Relaxed point defects in NaAcPo2 (R-3m)

Each is one defect in a periodic cell, named by the atoms that it adds and removes. Nearby atoms may have rearranged, and its site needn't be the most stable one. Unless it was free, the lattice is the bulk crystal's, which may come from another functional.

One interstitial H atom (Ac12HNa12Po24, charge +1), relaxed in r2SCAN+rVV10:
49
Lattice="9.6688 0 0 4.8344 8.3734 0 0 0 22.8546" pbc="T T T"
Po 9.611 5.548 1.826
Po 2.336 1.349 1.901
Po 7.24 1.377 1.855
Po 4.813 5.581 1.857
Ac 12.014 6.934 3.734
Ac 4.794 2.766 3.77
Ac 9.619 2.816 3.786
Ac 7.252 6.919 3.784
Po 7.223 4.167 5.734
Po 12.056 4.171 5.734
Po 9.642 8.352 5.735
Po 14.43 8.326 5.89
H 13.421 7.75 7.436
Na 7.143 1.55 7.641
Na 4.918 5.413 7.642
Na 9.658 5.571 7.595
Na 2.476 1.428 7.652
Po 12.184 7.037 9.305
Po 9.695 2.812 9.44
Po 7.286 6.986 9.44
Po 4.86 2.806 9.47
Ac 0.059 0.032 11.425
Ac 4.862 0.025 11.392
Ac 2.453 4.198 11.39
Ac 7.291 4.207 11.428
Po 2.471 1.425 13.324
Po 7.278 1.389 13.334
Po 4.845 5.6 13.334
Po 9.726 5.613 13.316
Na 4.853 2.795 15.24
Na 9.686 2.787 15.237
Na 7.257 6.991 15.238
Na 12.093 6.977 15.252
Po 2.409 4.175 17.065
Po 7.245 4.181 17.056
Po 9.656 8.369 17.066
Po 14.492 8.367 17.063
Ac 2.395 1.381 19.017
Ac 7.233 1.383 19.013
Ac 4.816 5.57 19.012
Ac 9.65 5.569 19.014
Po 4.806 2.772 20.978
Po 9.642 2.774 20.977
Po 7.226 6.959 20.977
Po 12.06 6.96 20.978
Na 7.201 4.156 22.758
Na 12.07 4.162 22.766
Na 9.641 8.369 22.767
Na 14.47 8.354 22.785

One interstitial H atom (Ac12HNa12Po24, charge -1), relaxed in r2SCAN+rVV10:
49
Lattice="9.6688 0 0 4.8344 8.3734 0 0 0 22.8546" pbc="T T T"
Po 2.419 1.394 1.904
Po 7.26 1.431 1.872
Po 4.874 5.57 1.874
Po 9.631 5.56 1.879
Ac 12.086 6.973 3.74
Ac 4.852 2.798 3.809
Ac 9.653 2.791 3.823
Ac 7.246 6.963 3.826
Po 12.085 4.196 5.748
Po 7.246 4.181 5.808
Po 9.681 8.362 5.75
Po 14.482 8.359 5.761
Na 2.419 1.395 7.606
Na 7.247 1.373 7.62
Na 4.813 5.586 7.62
Na 9.69 5.591 7.616
Po 4.838 2.791 9.467
Po 9.67 2.795 9.462
Po 7.257 6.973 9.46
Po 12.089 6.978 9.49
Ac 0.017 0.007 11.429
Ac 4.823 0.006 11.435
Ac 2.419 4.172 11.436
Ac 7.25 4.181 11.422
Po 2.415 1.392 13.349
Po 7.255 1.384 13.345
Po 4.832 5.583 13.345
Po 9.664 5.578 13.348
Na 4.979 2.865 15.306
Na 9.545 2.855 15.314
Na 7.248 6.84 15.316
Na 12.106 6.98 15.422
Po 4.734 0.058 16.944
Po 2.426 4.056 16.942
Po 0.12 0.063 16.976
Po 7.271 4.2 17.277
H 12.135 7.013 18.402
Ac 7.242 1.128 18.995
Ac 2.421 1.383 19.041
Ac 4.597 5.701 18.993
Ac 9.933 5.727 18.976
Po 4.839 2.786 20.93
Po 9.643 2.808 20.88
Po 7.257 6.925 20.872
Po 12.085 6.97 21.41
Na 7.254 4.183 22.685
Na 4.726 0.031 22.789
Na 0.113 0.058 22.762
Na 2.402 4.071 22.795

One interstitial H atom (Ac12HNa12Po24, atomic moments summing to 0.5 μB), relaxed in r2SCAN+rVV10:
49
Lattice="9.6688 0 0 4.8344 8.3734 0 0 0 22.8546" pbc="T T T"
Na 4.702 0.052 0.003
Na 2.403 4.045 0.001
Po 7.258 1.401 1.808
Po 4.847 5.581 1.809
Po 9.659 5.576 1.826
Po 2.417 1.396 1.886
Ac 4.85 2.797 3.788
Ac 9.652 2.79 3.799
Ac 7.244 6.963 3.801
Ac 12.086 6.973 3.751
Po 12.083 4.185 5.719
Po 9.671 8.366 5.72
Po 14.487 8.362 5.733
Po 7.245 4.18 5.761
Na 2.421 1.393 7.602
Na 7.244 1.371 7.614
Na 4.81 5.584 7.613
Na 9.689 5.59 7.608
Po 4.831 2.787 9.462
Po 9.675 2.79 9.451
Po 7.257 6.976 9.45
Po 12.085 6.976 9.48
Ac 0.011 0.001 11.409
Ac 2.413 4.172 11.422
Ac 7.251 4.179 11.393
Ac 9.656 8.372 11.421
Po 7.252 1.388 13.345
Po 4.835 5.575 13.349
Po 2.409 1.387 13.369
Po 9.657 5.571 13.355
Na 4.911 2.82 15.227
Na 9.611 2.816 15.234
Na 7.25 6.919 15.235
Na 12.092 6.977 15.249
Po 0.043 0.022 17.041
Po 4.807 0.027 17.019
Po 2.435 4.134 17.011
Po 7.267 4.198 17.181
H 12.151 7.023 18.883
Ac 7.251 1.301 19.017
Ac 2.423 1.388 19.016
Ac 4.748 5.625 19.016
Ac 9.78 5.636 18.99
Po 9.668 2.802 20.926
Po 7.265 6.952 20.921
Po 4.833 2.787 20.961
Po 12.086 6.978 21.283
Na 0.138 0.071 22.833
Na 7.264 4.186 22.774
